Relaxed surfaces of MgAlSi (Pnma)

Miller indices refer to the conventional cell with roughly a = 6.7 Å, b = 4.0 Å, c = 8.1 Å. A slab's termination, or an adsorbate's site, needn't be the most stable one. Unless it was free, the lattice is the bulk crystal's, which may come from another functional.

A (001) slab with CO added as an adsorbate (Al8CMg8OSi8), relaxed in RPBE with the first 12 atoms held:
26
Lattice="4.0628 6.6494 0 -4.0628 6.6494 0 0 0 21.1919" pbc="T T F"
Mg 1.016 3.482 6.08
Mg 1.016 10.131 6.08
Si -1.016 8.228 6.409
Si 3.047 8.228 6.409
Al -1.016 5.67 6.662
Al 3.047 5.67 6.662
Al -3.047 7.656 7.849
Al 1.016 7.656 7.849
Si -3.047 5.096 8.329
Si 1.016 5.096 8.329
Mg -1.016 3.116 8.748
Mg -1.016 9.765 8.748
Mg -1.015 6.447 9.918
Mg 3.047 6.448 9.918
Si 1.016 1.778 10.327
Si 1.015 8.433 10.389
Al 1.016 4.339 10.826
Al 1.016 10.996 10.829
Al -0.979 2.375 11.969
Al -1.055 9.025 11.971
Si -1.022 4.917 12.264
Si -1.009 11.567 12.263
Mg -3.046 6.833 12.602
Mg 1.015 6.764 12.605
C 1.057 7.905 14.534
O 1.071 8.53 15.498

A (001) slab with CO added as an adsorbate (Al8CMg8OSi8), relaxed in RPBE with the first 12 atoms held:
26
Lattice="4.0628 6.6494 0 -4.0628 6.6494 0 0 0 21.1919" pbc="T T F"
Mg 1.016 3.482 6.08
Mg 1.016 10.131 6.08
Si -1.016 8.228 6.409
Si 3.047 8.228 6.409
Al -1.016 5.67 6.662
Al 3.047 5.67 6.662
Al -3.047 7.656 7.849
Al 1.016 7.656 7.849
Si -3.047 5.096 8.329
Si 1.016 5.096 8.329
Mg -1.016 3.116 8.748
Mg -1.016 9.765 8.748
Mg -1.004 6.426 9.778
Mg 3.032 6.366 9.929
Si 0.939 1.72 10.366
Si 1.067 8.41 10.401
Al 1.011 4.319 10.827
Al 1.027 10.982 10.816
Al -1.068 8.665 11.833
Al -0.999 2.49 12.031
Si -1.049 5.112 12.139
Si -1.001 11.241 12.304
Mg -3.284 6.771 12.781
Mg 1.555 6.802 12.898
C -0.967 6.922 13.074
O -0.062 7.055 14.03
